Relaxed point defects in Mo3Hf13N16 (R3m)

Each is one defect in a periodic cell, named by the atoms that it adds and removes. Nearby atoms may have rearranged, and its site needn't be the most stable one. Unless it was free, the lattice is the bulk crystal's, which may come from another functional.

One N vacancy (Hf26Mo6N31), relaxed in r2SCAN:
63
Lattice="6.3797 3.6833 -5.1524 -6.3797 3.6833 -5.1524 0 7.3666 5.1524" pbc="T T T"
N 0 7.367 -10.234
Hf -1.572 4.626 -6.47
Hf 1.572 4.626 -6.47
Hf 0 7.367 -6.472
Hf -4.804 4.593 -6.341
Hf 4.804 4.593 -6.341
Hf 0 12.913 -6.341
N -3.119 3.735 -5.194
N 3.119 3.735 -5.194
N -1.622 6.43 -5.189
N 1.622 6.43 -5.189
N -4.704 6.481 -5.194
N 4.704 6.481 -5.194
N 0 9.24 -5.189
N -1.585 11.884 -5.194
N 1.585 11.884 -5.194
N 0 3.717 -5.134
N -3.161 9.192 -5.134
N 3.161 9.192 -5.134
Hf -3.169 5.537 -3.857
Hf 3.169 5.537 -3.857
Hf 0 11.026 -3.857
Hf 0 5.605 -3.797
Hf -1.526 8.248 -3.797
Hf 1.526 8.248 -3.797
N -4.77 4.613 -2.621
N -1.586 4.551 -2.596
N 1.586 4.551 -2.596
N 4.77 4.613 -2.621
N -3.232 7.401 -2.596
N 3.232 7.401 -2.596
N -1.646 10.149 -2.596
N 1.646 10.149 -2.596
N 0 12.875 -2.621
Hf -3.22 3.692 -1.318
Hf 0 3.696 -1.254
Hf 3.22 3.692 -1.318
Hf -4.792 6.415 -1.318
Hf 4.792 6.415 -1.318
Mo -1.543 6.476 -1.318
Mo 1.543 6.476 -1.318
Mo 0 9.148 -1.318
Hf -3.179 9.202 -1.254
Hf 3.179 9.202 -1.254
N 0 5.517 0.012
N -1.602 8.292 0.012
N 1.602 8.292 0.012
Hf 0 7.367 1.168
Mo 0 2.026 1.263
Hf -1.577 4.568 1.263
Hf 1.577 4.568 1.263
Hf -3.212 7.4 1.263
Hf 3.212 7.4 1.263
Mo -4.625 10.037 1.263
Mo 4.625 10.037 1.263
Hf -1.635 10.132 1.263
Hf 1.635 10.132 1.263
N 0 3.8 2.647
N -1.59 6.449 2.571
N 1.59 6.449 2.571
N -3.089 9.15 2.647
N 3.089 9.15 2.647
N 0 9.203 2.571
